Relaxed structures from a DFT study of As on Zn's site in MgZnO2 (Pmc21)

They can include metastable forms and reference structures, such as a clean host or a free molecule. Learned potentials proposed many of the starting structures, and made any amorphous part.

A periodic cell (1 As, 40 Mg, 80 O and 39 Zn atoms, charge +1), relaxed in r2SCAN:
160
Lattice="13.0582 0 0 6.5291 5.614 -10.3053 6.5291 11.228 5.1527" pbc="T T T"
As 8.158 7.471 -7.779
Mg 13.062 4.646 -7.698
Mg 16.318 4.648 -7.698
Mg 6.546 4.654 -7.724
Mg 9.776 4.652 -7.726
Zn 11.465 7.518 -7.733
Zn 14.684 7.471 -7.699
Zn 17.909 7.515 -7.734
Mg 9.794 10.258 -7.682
Mg 13.051 10.258 -7.689
Mg 16.325 10.257 -7.688
Mg 19.581 10.259 -7.681
O 13.022 6.532 -7.109
O 16.349 6.534 -7.11
O 11.404 9.349 -7.092
O 14.687 9.349 -7.117
O 17.972 9.347 -7.092
O 13.052 12.128 -7.101
O 16.331 12.127 -7.1
O 19.617 12.103 -7.069
O 22.821 12.101 -7.068
O 6.717 6.623 -7.006
O 9.601 6.624 -7.009
O 21.217 9.151 -7.017
Zn 4.911 3.751 -5.151
Zn 14.688 14.992 -5.164
Zn 8.159 3.728 -5.113
Zn 11.409 3.747 -5.149
Zn 14.69 3.724 -5.089
Mg 13.057 6.579 -5.135
Mg 16.321 6.581 -5.134
Zn 11.43 9.366 -5.086
Zn 14.688 9.36 -5.125
Zn 17.948 9.368 -5.086
Mg 13.063 12.196 -5.125
Mg 16.321 12.196 -5.124
Mg 19.591 12.201 -5.095
Mg 22.852 12.201 -5.094
Zn 17.953 14.973 -5.124
Zn 21.223 14.971 -5.115
Zn 24.49 14.973 -5.125
Mg 6.54 6.575 -4.983
Mg 9.782 6.574 -4.985
Zn 8.162 9.363 -4.909
O 13.031 4.709 -4.578
O 16.347 4.711 -4.578
O 14.692 13.118 -4.552
O 6.538 4.694 -4.507
O 9.783 4.693 -4.508
O 8.162 7.478 -4.452
O 11.429 7.479 -4.534
O 14.688 7.477 -4.546
O 17.95 7.48 -4.533
O 9.801 10.324 -4.491
O 13.063 10.32 -4.53
O 16.315 10.319 -4.53
O 19.58 10.324 -4.492
O 11.434 13.098 -4.528
O 17.951 13.097 -4.528
O 21.221 13.095 -4.504
O 19.584 15.924 -4.518
O 22.859 15.924 -4.518
O 13.068 15.965 -4.528
O 16.313 15.961 -4.53
Zn 4.942 1.873 -2.614
Zn 8.16 1.857 -2.551
Zn 11.379 1.868 -2.61
Mg 13.034 4.67 -2.616
Mg 16.344 4.673 -2.616
Mg 13.07 10.275 -2.557
Mg 16.311 10.273 -2.557
Zn 14.695 13.108 -2.561
Mg 6.527 4.63 -2.529
Mg 9.793 4.629 -2.53
Zn 8.165 7.464 -2.453
Zn 11.442 7.481 -2.528
Zn 14.688 7.47 -2.547
Zn 17.942 7.483 -2.527
Mg 9.812 10.299 -2.495
Mg 19.57 10.299 -2.495
Zn 11.429 13.105 -2.533
Zn 17.958 13.103 -2.533
Zn 21.222 13.101 -2.503
Zn 14.693 1.853 -2.415
O 14.69 3.843 -2.104
O 4.884 3.74 -1.964
O 11.435 3.737 -1.963
O 8.162 9.371 -1.992
O 11.444 9.362 -1.974
O 14.689 9.355 -1.967
O 17.939 9.364 -1.973
O 13.072 12.149 -1.966
O 16.315 12.148 -1.965
O 11.451 15.017 -1.986
O 14.69 15.002 -1.959
O 17.928 15.016 -1.985
O 8.16 3.738 -1.943
O 6.514 6.509 -1.942
O 9.812 6.507 -1.941
O 13.056 6.52 -1.944
O 16.325 6.523 -1.946
O 9.804 12.168 -1.906
O 19.582 12.168 -1.904
O 21.219 14.991 -1.944
Mg 3.305 0.917 -0.177
Mg 13.016 0.92 -0.176
O 1.633 1.847 -0.178
Zn 14.685 3.769 -0.124
Mg 6.526 0.948 0.025
Mg 9.794 0.948 0.025
Zn 4.859 3.732 0.015
Zn 8.157 3.73 0.046
Zn 11.45 3.732 0.016
Mg 6.512 6.538 0.039
Mg 9.811 6.539 0.039
Mg 13.071 6.539 0.028
Mg 16.309 6.54 0.026
Zn 8.162 9.321 0.003
Zn 11.46 9.33 0.016
Zn 14.688 9.343 0.023
Zn 17.925 9.329 0.017
Mg 13.072 12.168 0.005
Mg 16.31 12.165 0.005
Mg 9.793 12.182 0.091
Mg 19.591 12.181 0.093
O 4.856 1.834 0.619
O 8.16 1.846 0.629
O 11.464 1.834 0.619
O 6.503 4.661 0.641
O 9.811 4.662 0.643
O 8.162 7.434 0.597
O 11.444 7.445 0.623
O 17.937 7.443 0.622
O 14.69 7.459 0.621
O 9.803 10.258 0.559
O 13.066 10.303 0.633
O 16.315 10.299 0.631
O 19.58 10.258 0.56
O 11.46 13.104 0.56
O 14.692 13.08 0.611
O 17.922 13.101 0.562
O 3.223 4.664 0.664
O 13.09 4.662 0.665
O 21.221 13.089 0.666
Mg 6.511 10.193 2.523
Mg 9.812 10.195 2.522
Zn 4.872 7.444 2.612
Zn 11.449 7.449 2.614
Zn 8.164 7.451 2.594
Zn 14.691 7.488 2.606
Mg 13.057 10.266 2.608
Mg 16.324 10.263 2.607
O 9.898 12.061 3.021
O 19.485 12.06 3.022
O 8.162 9.342 3.156
O 11.437 9.326 3.191
O 17.944 9.322 3.19
O 14.69 9.357 3.199
O 13.068 12.139 3.212
O 16.309 12.136 3.212

A periodic cell (1 As, 40 Mg, 80 O and 39 Zn atoms, charge +2, atomic moments summing to 0.8 μB), relaxed in r2SCAN:
160
Lattice="13.0582 0 0 6.5291 5.614 -10.3053 6.5291 11.228 5.1527" pbc="T T T"
O 8.161 7.457 -9.415
Zn 11.56 7.543 -7.76
Zn 17.82 7.538 -7.757
Mg 6.516 4.571 -7.738
Mg 9.805 4.572 -7.737
Mg 13.065 4.641 -7.734
Mg 16.313 4.643 -7.734
Zn 14.687 7.486 -7.724
Mg 9.855 10.323 -7.736
Mg 13.076 10.297 -7.723
Mg 16.303 10.295 -7.723
Mg 19.525 10.321 -7.735
As 8.16 7.462 -7.605
O 6.555 6.561 -7.172
O 9.765 6.564 -7.173
O 21.22 9.28 -7.232
O 13.062 6.511 -7.109
O 16.314 6.512 -7.108
O 11.433 9.373 -7.136
O 14.688 9.361 -7.136
O 17.947 9.371 -7.137
O 13.059 12.158 -7.12
O 16.314 12.158 -7.122
O 19.586 12.153 -7.116
O 22.846 12.154 -7.116
Zn 14.69 3.74 -5.163
Zn 14.688 14.964 -5.169
Zn 17.954 14.973 -5.159
Zn 24.476 14.976 -5.16
Zn 4.876 3.727 -5.134
Zn 8.16 3.722 -5.127
Zn 11.445 3.725 -5.13
Mg 6.499 6.552 -5.078
Mg 9.821 6.553 -5.078
Mg 13.072 6.556 -5.133
Mg 16.304 6.558 -5.131
Zn 11.457 9.365 -5.135
Zn 14.688 9.364 -5.14
Zn 17.928 9.365 -5.137
Mg 13.065 12.196 -5.147
Mg 16.314 12.194 -5.147
Mg 19.579 12.209 -5.143
Mg 22.859 12.21 -5.142
Zn 21.216 14.978 -5.148
Zn 8.163 9.378 -5.021
O 6.522 4.686 -4.558
O 9.799 4.686 -4.558
O 8.16 7.467 -4.624
O 11.438 7.478 -4.575
O 14.687 7.482 -4.559
O 17.941 7.477 -4.578
O 9.799 10.313 -4.575
O 19.585 10.313 -4.576
O 11.436 13.102 -4.556
O 17.944 13.101 -4.556
O 21.219 13.094 -4.564
O 13.067 4.687 -4.538
O 16.313 4.687 -4.538
O 13.062 10.323 -4.539
O 16.319 10.321 -4.541
O 14.69 13.105 -4.547
O 13.065 15.931 -4.532
O 16.311 15.932 -4.531
O 19.577 15.93 -4.548
O 22.855 15.931 -4.548
Zn 4.895 1.859 -2.572
Zn 8.164 1.858 -2.566
Zn 11.435 1.858 -2.571
Zn 14.692 1.853 -2.611
Mg 6.525 4.636 -2.577
Mg 9.796 4.638 -2.577
Mg 13.063 4.644 -2.575
Mg 16.317 4.646 -2.574
Zn 8.156 7.474 -2.568
Zn 11.444 7.484 -2.567
Zn 14.686 7.489 -2.569
Zn 17.933 7.485 -2.571
Mg 9.809 10.276 -2.579
Mg 13.065 10.279 -2.563
Mg 16.316 10.277 -2.564
Mg 19.574 10.276 -2.579
Zn 11.431 13.09 -2.567
Zn 14.696 13.085 -2.56
Zn 17.962 13.089 -2.566
Zn 21.226 13.093 -2.576
O 4.888 3.743 -1.984
O 8.161 3.746 -1.988
O 11.433 3.743 -1.987
O 6.522 6.522 -2.009
O 9.794 6.524 -2.009
O 13.061 6.513 -1.97
O 16.314 6.515 -1.971
O 8.162 9.364 -2.035
O 11.43 9.362 -1.995
O 14.69 9.363 -1.981
O 17.952 9.363 -1.997
O 9.797 12.142 -1.983
O 19.593 12.141 -1.982
O 13.06 12.152 -1.961
O 16.329 12.151 -1.961
O 11.411 14.981 -1.971
O 14.69 14.989 -1.969
O 17.967 14.98 -1.969
O 21.218 14.973 -1.989
O 14.69 3.719 -1.946
Mg 3.306 0.93 0.009
Mg 13.016 0.93 0.01
Mg 6.541 0.951 -0.01
Mg 9.781 0.952 -0.008
Zn 4.919 3.755 -0.011
Zn 8.165 3.751 0
Zn 11.406 3.753 -0.014
Zn 14.692 3.856 -0.014
Mg 6.532 6.573 -0.022
Mg 9.79 6.573 -0.021
Mg 13.052 6.584 -0.002
Mg 16.328 6.587 -0.002
Zn 8.166 9.366 -0.023
Zn 11.429 9.358 0.002
Zn 14.695 9.356 0.01
Zn 17.959 9.358 0.001
Mg 9.797 12.178 -0.014
Mg 13.059 12.175 0.012
Mg 16.327 12.176 0.013
Mg 19.59 12.177 -0.014
O 4.898 1.866 0.597
O 8.161 1.867 0.598
O 11.425 1.865 0.598
O 3.269 4.692 0.615
O 6.53 4.704 0.608
O 9.796 4.704 0.608
O 13.054 4.689 0.615
O 8.161 7.481 0.564
O 11.418 7.47 0.586
O 14.69 7.464 0.593
O 17.964 7.471 0.587
O 9.792 10.311 0.594
O 13.058 10.302 0.605
O 16.329 10.302 0.605
O 19.595 10.31 0.593
O 11.421 13.077 0.599
O 14.693 13.079 0.599
O 17.966 13.076 0.6
O 21.222 13.084 0.577
Zn 4.906 7.499 2.578
Zn 8.155 7.494 2.559
Zn 11.409 7.497 2.576
Zn 14.686 7.501 2.58
Mg 6.533 10.279 2.565
Mg 9.789 10.278 2.566
Mg 13.057 10.27 2.575
Mg 16.322 10.271 2.575
O 8.16 9.374 3.16
O 11.417 9.376 3.164
O 14.69 9.373 3.17
O 17.962 9.378 3.164
O 13.052 12.143 3.18
O 16.332 12.144 3.181
O 9.773 12.151 3.217
O 19.611 12.151 3.219

A periodic cell (16 Mg, 32 O and 16 Zn atoms), relaxed in HSE06:
64
Lattice="-6.5291 5.614 5.1527 -6.5291 5.614 -5.1527 -6.5291 -5.614 5.1527" pbc="T T T"
Mg -9.794 4.661 -2.574
Mg -6.529 4.661 -2.574
O -8.162 3.75 -1.986
O -4.897 3.75 -1.986
O -9.793 6.535 -1.973
Mg -13.058 0.953 0.002
Mg -9.794 0.953 0.002
Mg -6.529 0.953 0.002
Mg -3.264 0.953 0.002
Zn -11.426 3.746 0.002
Zn -8.161 3.746 0.002
Zn -4.897 3.746 0.002
Mg -13.058 6.567 0.002
Mg -9.794 6.567 0.002
Zn -11.426 9.36 0.002
O -11.426 1.864 0.59
O -8.161 1.864 0.59
O -4.897 1.864 0.59
O -13.058 4.693 0.604
O -9.794 4.692 0.604
O -6.529 4.693 0.604
O -11.426 7.477 0.59
O -13.058 10.307 0.604
Mg -9.794 -0.953 2.578
Mg -6.529 -0.953 2.579
Zn -14.69 1.868 2.579
Zn -11.426 1.868 2.579
Zn -8.161 1.868 2.578
Zn -4.897 1.868 2.578
Mg -16.323 4.661 2.578
Mg -13.058 4.661 2.579
Mg -9.794 4.661 2.578
Mg -6.529 4.661 2.579
Zn -14.69 7.482 2.578
Zn -11.426 7.482 2.579
O -8.162 -1.864 3.166
O -4.897 -1.864 3.166
O -13.058 0.922 3.179
O -9.793 0.922 3.18
O -6.529 0.922 3.179
O -14.691 3.75 3.166
O -11.426 3.75 3.166
O -8.162 3.75 3.166
O -4.897 3.75 3.166
O -16.323 6.536 3.18
O -13.058 6.536 3.179
O -9.794 6.536 3.18
Zn -8.161 -1.868 5.155
Mg -13.058 0.953 5.154
Mg -9.794 0.953 5.155
Zn -14.69 3.746 5.155
Zn -11.426 3.746 5.155
Zn -8.161 3.746 5.155
O -8.161 -3.75 5.743
O -14.69 1.864 5.743
O -11.426 1.864 5.743
O -8.161 1.864 5.742
O -9.794 -0.922 5.756
O -16.323 4.693 5.756
O -13.058 4.693 5.757
O -9.794 4.692 5.756
Zn -14.69 1.868 7.731
Zn -11.426 1.868 7.731
O -13.058 0.922 8.332

A periodic cell (1 As, 16 Mg, 32 O and 15 Zn atoms, charge +3), relaxed in HSE06:
64
Lattice="-6.5291 5.614 5.1527 -6.5291 5.614 -5.1527 -6.5291 -5.614 5.1527" pbc="T T T"
Mg -6.512 4.571 -2.599
O -4.899 3.741 -1.967
O -8.153 3.763 -1.994
O -9.781 6.508 -1.954
Zn -11.428 3.931 -0.085
Mg -9.722 0.909 -0.033
Mg -6.513 0.963 -0.017
Mg -3.284 0.963 -0.017
Zn -4.899 3.728 0.023
Zn -8.153 3.753 -0.021
Mg -13.062 6.574 0.022
Mg -9.793 6.574 0.022
Zn -11.428 9.341 -0.019
O -8.165 1.864 0.592
O -4.899 1.856 0.614
O -13.056 4.672 0.614
O -9.8 4.672 0.614
O -6.536 4.704 0.587
O -11.428 7.474 0.587
O -13.049 10.319 0.615
O -11.427 1.808 0.854
Zn -14.893 1.974 2.508
Zn -7.962 1.974 2.508
Mg -9.814 -1.043 2.554
Mg -6.552 -0.956 2.556
Mg -3.245 -0.956 2.556
As -11.428 1.841 2.563
Zn -4.899 1.857 2.591
Mg -13.128 4.681 2.562
Mg -9.727 4.681 2.561
Mg -6.508 4.673 2.57
Zn -14.678 7.488 2.576
Zn -11.427 7.478 2.564
O -11.427 3.473 3.045
O -4.898 -1.868 3.144
O -12.815 1.032 3.119
O -10.04 1.032 3.119
O -8.174 -1.85 3.158
O -6.545 0.894 3.198
O -4.899 3.74 3.158
O -14.705 3.756 3.172
O -8.15 3.757 3.172
O -13.05 6.515 3.169
O -9.805 6.515 3.17
O -16.333 6.552 3.179
Mg -6.603 -4.705 5.12
Zn -8.173 -1.861 5.132
Mg -13.064 0.959 5.249
Mg -9.791 0.959 5.249
Zn -14.713 3.74 5.164
Zn -8.143 3.74 5.164
Zn -11.428 3.758 5.36
O -8.161 -3.75 5.745
O -9.79 -0.91 5.739
O -14.687 1.865 5.735
O -11.428 1.87 5.721
O -8.168 1.865 5.735
O -13.061 4.693 5.72
O -9.794 4.692 5.72
O -16.336 4.705 5.767
Mg -9.818 -0.941 7.723
Zn -14.706 1.874 7.728
Zn -11.428 1.862 7.73
O -13.051 0.939 8.332

A periodic cell (1 As, 16 Mg, 32 O and 15 Zn atoms, charge +2, net moment 1 μB), relaxed in HSE06:
64
Lattice="-6.5291 5.614 5.1527 -6.5291 5.614 -5.1527 -6.5291 -5.614 5.1527" pbc="T T T"
Mg -6.534 4.589 -2.602
O -8.168 3.758 -1.996
O -4.899 3.764 -1.98
O -9.795 6.521 -1.968
Mg -9.751 0.935 0.001
Mg -6.52 0.966 -0.008
Mg -3.277 0.967 -0.008
Zn -4.899 3.743 0.013
Zn -8.152 3.756 -0.017
Zn -11.428 3.864 -0.032
Mg -13.058 6.582 0.006
Mg -9.797 6.583 0.006
Zn -11.428 9.348 -0.017
O -8.163 1.872 0.583
O -4.899 1.867 0.595
O -13.062 4.692 0.6
O -9.794 4.692 0.6
O -6.534 4.707 0.599
O -11.428 7.48 0.591
O -13.053 10.318 0.602
O -11.428 1.855 0.885
Zn -14.816 1.931 2.533
Zn -8.04 1.931 2.533
Mg -9.793 -1.025 2.55
Mg -6.534 -0.955 2.567
Mg -3.263 -0.955 2.567
Zn -4.899 1.868 2.576
Mg -13.122 4.703 2.552
Mg -9.734 4.703 2.552
Mg -6.514 4.673 2.58
Zn -14.695 7.489 2.58
Zn -11.428 7.491 2.571
As -11.428 1.853 2.674
O -13.017 0.968 3.11
O -9.839 0.968 3.11
O -11.428 3.646 3.057
O -8.159 -1.856 3.156
O -4.899 -1.88 3.173
O -6.532 0.906 3.185
O -4.899 3.747 3.158
O -14.7 3.762 3.164
O -8.156 3.762 3.164
O -13.058 6.537 3.175
O -9.797 6.537 3.175
O -16.344 6.552 3.198
Zn -8.174 -1.858 5.135
Mg -6.575 -4.679 5.153
Mg -13.08 0.952 5.203
Mg -9.775 0.952 5.204
Zn -14.702 3.748 5.154
Zn -8.154 3.748 5.154
Zn -11.428 3.764 5.249
O -8.164 -3.742 5.736
O -14.691 1.87 5.739
O -11.428 1.865 5.693
O -8.164 1.87 5.739
O -13.054 4.695 5.732
O -9.802 4.696 5.732
O -9.793 -0.907 5.751
O -16.333 4.704 5.754
Mg -9.813 -0.94 7.733
Zn -14.689 1.874 7.732
Zn -11.428 1.865 7.706
O -13.04 0.938 8.351

A periodic cell (1 As, 16 Mg, 32 O and 15 Zn atoms, charge +1), relaxed in HSE06:
64
Lattice="-6.5291 5.614 5.1527 -6.5291 5.614 -5.1527 -6.5291 -5.614 5.1527" pbc="T T T"
Mg -6.514 4.673 -2.55
O -8.146 3.778 -1.993
O -4.899 3.764 -2.001
O -9.747 6.538 -1.984
Mg -9.757 0.928 -0.182
O -11.428 1.865 -0.227
Zn -11.428 3.788 -0.135
Mg -6.533 0.977 -0.002
Mg -3.263 0.976 -0.003
Zn -8.207 3.735 -0.005
Zn -4.898 3.721 -0.015
Mg -13.046 6.557 -0.006
Mg -9.81 6.557 -0.006
Zn -11.428 9.384 0.01
O -8.206 1.844 0.601
O -4.898 1.853 0.615
O -6.545 4.649 0.561
O -13.025 4.683 0.634
O -9.828 4.684 0.634
O -11.428 7.491 0.565
O -13.05 10.364 0.632
Mg -6.569 -0.927 2.521
Mg -3.228 -0.927 2.523
As -11.427 1.842 2.546
Mg -6.543 4.587 2.529
Zn -14.615 7.509 2.547
Zn -11.427 7.501 2.547
Mg -9.812 -0.942 2.601
Zn -4.899 1.848 2.596
Zn -14.7 1.89 2.567
Zn -8.155 1.89 2.568
Mg -13.064 4.66 2.603
Mg -9.791 4.659 2.603
O -4.899 -1.723 3.02
O -16.196 6.46 2.997
O -8.18 -1.836 3.158
O -6.579 0.923 3.169
O -11.427 3.51 3.249
O -14.669 3.728 3.16
O -8.185 3.728 3.16
O -4.899 3.738 3.17
O -13.015 6.521 3.184
O -9.84 6.521 3.182
O -12.85 1.027 3.327
O -10.005 1.026 3.327
Mg -6.569 -4.686 4.971
Zn -8.12 -1.877 5.147
Zn -14.729 3.756 5.15
Zn -8.127 3.757 5.15
Mg -13.054 0.966 5.395
Mg -9.801 0.966 5.394
Zn -11.427 3.721 5.373
O -9.782 -0.965 5.716
O -14.736 1.883 5.717
O -8.119 1.883 5.717
O -13.086 4.709 5.701
O -9.77 4.71 5.703
O -8.121 -3.768 5.752
O -16.335 4.75 5.784
O -11.427 1.868 5.892
Mg -9.784 -1.027 7.683
Zn -14.767 1.894 7.7
Zn -11.427 1.878 7.948
O -13.187 0.846 8.151

A periodic cell (16 Mg, 32 O and 16 Zn atoms), relaxed in DD-RSH-CAM:
64
Lattice="-6.5291 5.614 5.1527 -6.5291 5.614 -5.1527 -6.5291 -5.614 5.1527" pbc="T T T"
Mg -6.529 4.667 -2.576
O -8.161 3.759 -1.99
O -4.897 3.759 -1.99
O -9.794 6.534 -1.969
Mg -9.794 0.947 0.001
Mg -6.529 0.947 0.001
Mg -3.264 0.947 0.001
Zn -11.426 3.744 0.004
Zn -8.161 3.744 0.004
Zn -4.897 3.744 0.004
Mg -9.794 6.561 0.001
Zn -11.426 9.358 0.004
O -11.426 1.855 0.587
O -8.161 1.855 0.587
O -4.897 1.855 0.587
O -13.058 4.694 0.607
O -9.794 4.694 0.607
O -6.529 4.694 0.607
O -11.426 7.469 0.587
O -13.058 10.308 0.607
Mg -9.794 -0.947 2.577
Mg -6.529 -0.947 2.577
Mg -3.265 -0.947 2.577
Zn -14.69 1.87 2.58
Zn -11.426 1.87 2.58
Zn -8.161 1.87 2.58
Zn -4.897 1.87 2.58
Mg -13.058 4.667 2.577
Mg -9.794 4.667 2.577
Mg -6.529 4.667 2.577
Zn -14.69 7.484 2.58
Zn -11.426 7.484 2.58
O -8.161 -1.855 3.163
O -4.897 -1.855 3.163
O -13.058 0.92 3.183
O -9.794 0.92 3.183
O -6.529 0.92 3.183
O -14.69 3.759 3.163
O -11.426 3.759 3.163
O -8.161 3.759 3.163
O -4.897 3.759 3.163
O -16.323 6.534 3.183
O -13.058 6.534 3.183
O -9.794 6.534 3.183
Mg -6.529 -4.667 5.154
Zn -8.161 -1.87 5.156
Mg -13.058 0.947 5.154
Mg -9.794 0.947 5.153
Mg -6.529 0.947 5.154
Zn -14.69 3.744 5.156
Zn -11.426 3.744 5.156
Zn -8.161 3.744 5.156
O -8.161 -3.759 5.739
O -14.69 1.855 5.739
O -11.426 1.855 5.739
O -8.161 1.855 5.739
O -9.794 -0.92 5.76
O -16.323 4.694 5.76
O -13.058 4.694 5.76
O -9.794 4.694 5.76
Mg -9.794 -0.947 7.73
Zn -14.69 1.87 7.733
Zn -11.426 1.87 7.733
O -13.058 0.92 8.336

A periodic cell (1 As, 16 Mg, 32 O and 15 Zn atoms, charge +3), relaxed in DD-RSH-CAM:
64
Lattice="-6.5291 5.614 5.1527 -6.5291 5.614 -5.1527 -6.5291 -5.614 5.1527" pbc="T T T"
Mg -6.508 4.565 -2.605
Mg -9.772 4.668 -2.591
O -4.899 3.741 -1.975
O -8.149 3.771 -1.999
O -9.779 6.515 -1.955
Zn -11.428 3.935 -0.078
Mg -9.709 0.895 -0.028
Mg -6.51 0.952 -0.019
Mg -3.287 0.952 -0.019
Zn -4.899 3.728 0.021
Zn -8.148 3.755 -0.022
Mg -13.065 6.575 0.017
Mg -9.79 6.575 0.017
Zn -11.428 9.339 -0.021
O -8.159 1.86 0.586
O -4.899 1.85 0.604
O -13.06 4.678 0.609
O -9.795 4.678 0.609
O -6.532 4.71 0.592
O -11.428 7.467 0.581
O -13.052 10.313 0.617
O -11.427 1.795 0.872
Mg -9.818 -1.049 2.548
Zn -14.888 1.978 2.505
Zn -7.968 1.978 2.505
Mg -13.142 4.688 2.548
Mg -9.713 4.688 2.548
Mg -6.554 -0.946 2.561
As -11.428 1.844 2.563
Zn -4.899 1.859 2.586
Mg -6.504 4.681 2.572
Zn -14.681 7.489 2.578
Zn -11.427 7.469 2.563
O -11.427 3.462 3.037
O -4.898 -1.855 3.146
O -12.801 1.038 3.115
O -10.055 1.039 3.115
O -8.177 -1.842 3.153
O -6.547 0.901 3.197
O -4.898 3.746 3.153
O -14.709 3.764 3.166
O -8.146 3.764 3.166
O -13.052 6.509 3.172
O -9.803 6.509 3.172
O -16.334 6.552 3.192
Mg -6.616 -4.719 5.125
Zn -8.178 -1.859 5.131
Zn -14.705 3.737 5.162
Zn -8.15 3.737 5.162
Mg -13.056 0.957 5.255
Mg -9.799 0.957 5.255
Zn -11.428 3.752 5.372
O -8.166 -3.755 5.738
O -9.794 -0.904 5.745
O -14.682 1.857 5.732
O -11.428 1.864 5.734
O -8.174 1.857 5.732
O -13.06 4.692 5.731
O -9.795 4.692 5.731
O -16.332 4.699 5.77
Mg -9.822 -0.933 7.724
Zn -14.703 1.875 7.731
Zn -11.428 1.867 7.743
O -13.05 0.938 8.345

A periodic cell (1 As, 16 Mg, 32 O and 15 Zn atoms, charge +2, net moment 1 μB), relaxed in DD-RSH-CAM:
64
Lattice="-6.5291 5.614 5.1527 -6.5291 5.614 -5.1527 -6.5291 -5.614 5.1527" pbc="T T T"
Mg -6.53 4.585 -2.609
O -8.165 3.763 -2.004
O -4.898 3.758 -1.99
O -9.797 6.525 -1.966
Mg -9.741 0.919 0.021
Mg -6.517 0.957 -0.012
Mg -3.28 0.957 -0.011
Zn -4.9 3.745 0.01
Zn -8.143 3.758 -0.021
Zn -11.428 3.872 -0.016
Mg -9.793 6.579 0.003
Zn -11.428 9.346 -0.025
O -8.157 1.869 0.576
O -4.899 1.863 0.584
O -13.07 4.694 0.596
O -9.786 4.693 0.595
O -6.53 4.717 0.601
O -11.428 7.474 0.58
O -13.056 10.307 0.604
O -11.429 1.844 0.967
Mg -9.798 -1.028 2.543
Zn -14.818 1.934 2.528
Zn -8.038 1.935 2.528
Mg -13.136 4.712 2.538
Mg -9.72 4.713 2.537
Mg -6.535 -0.947 2.57
Mg -3.263 -0.946 2.569
Zn -4.899 1.87 2.57
Mg -6.511 4.686 2.58
Zn -14.702 7.487 2.58
Zn -11.428 7.479 2.566
As -11.427 1.86 2.716
O -11.427 3.648 3.026
O -8.163 -1.85 3.149
O -13.006 0.974 3.08
O -9.85 0.974 3.081
O -4.898 3.755 3.149
O -4.898 -1.869 3.185
O -6.53 0.911 3.186
O -14.704 3.769 3.156
O -8.152 3.769 3.157
O -13.062 6.533 3.175
O -9.793 6.534 3.176
O -16.347 6.553 3.225
Zn -8.183 -1.856 5.131
Mg -6.586 -4.696 5.173
Mg -13.068 0.952 5.195
Mg -9.787 0.952 5.196
Mg -6.533 0.966 5.155
Zn -14.693 3.744 5.15
Zn -8.162 3.744 5.151
Zn -11.428 3.754 5.251
O -8.169 -3.744 5.729
O -14.682 1.86 5.733
O -11.428 1.861 5.72
O -8.174 1.86 5.733
O -13.05 4.694 5.738
O -9.806 4.693 5.737
O -9.797 -0.898 5.752
O -16.328 4.693 5.755
Mg -9.816 -0.928 7.731
Zn -14.683 1.873 7.733
Zn -11.427 1.87 7.727
O -13.038 0.94 8.376

A periodic cell (1 As, 16 Mg, 32 O and 15 Zn atoms, charge +1), relaxed in DD-RSH-CAM:
64
Lattice="-6.5291 5.614 5.1527 -6.5291 5.614 -5.1527 -6.5291 -5.614 5.1527" pbc="T T T"
Mg -6.508 4.672 -2.56
O -8.14 3.786 -2.001
O -4.899 3.761 -2.006
O -9.747 6.545 -1.98
O -11.428 1.868 -0.269
Mg -9.767 0.928 -0.178
Zn -11.428 3.785 -0.145
Mg -6.531 0.961 -0.006
Mg -3.266 0.96 -0.006
Zn -8.199 3.739 -0.01
Zn -4.899 3.724 -0.013
Mg -9.806 6.55 -0.007
Zn -11.427 9.381 0.003
O -8.201 1.841 0.589
O -4.898 1.849 0.604
O -6.544 4.649 0.572
O -13.027 4.68 0.631
O -9.828 4.68 0.631
O -11.428 7.484 0.56
O -13.049 10.359 0.628
Mg -6.57 -0.915 2.528
Mg -3.227 -0.914 2.528
Mg -6.542 4.603 2.533
Zn -14.617 7.505 2.549
Zn -11.428 7.49 2.546
Mg -9.818 -0.942 2.593
As -11.427 1.839 2.588
Zn -14.71 1.898 2.557
Zn -8.145 1.898 2.557
Zn -4.898 1.85 2.59
Mg -13.074 4.663 2.593
Mg -9.781 4.663 2.593
O -4.898 -1.709 3.009
O -16.191 6.463 3.007
O -8.186 -1.828 3.152
O -6.578 0.931 3.173
O -14.673 3.731 3.155
O -8.182 3.732 3.155
O -4.898 3.743 3.161
O -13.016 6.516 3.183
O -9.839 6.516 3.183
O -12.836 1.034 3.339
O -10.019 1.035 3.339
O -11.428 3.495 3.262
Mg -6.56 -4.686 4.974
Zn -8.127 -1.875 5.142
Mg -6.52 0.936 5.145
Zn -14.723 3.755 5.15
Zn -8.132 3.756 5.15
Mg -13.049 0.96 5.403
Mg -9.806 0.96 5.403
Zn -11.428 3.72 5.397
O -8.125 -3.772 5.741
O -9.783 -0.965 5.725
O -14.734 1.877 5.716
O -8.122 1.877 5.716
O -13.087 4.707 5.715
O -9.768 4.707 5.715
O -16.335 4.745 5.781
O -11.427 1.862 5.908
Mg -9.784 -1.011 7.686
Zn -14.767 1.891 7.701
Zn -11.427 1.879 7.958
O -13.193 0.849 8.16
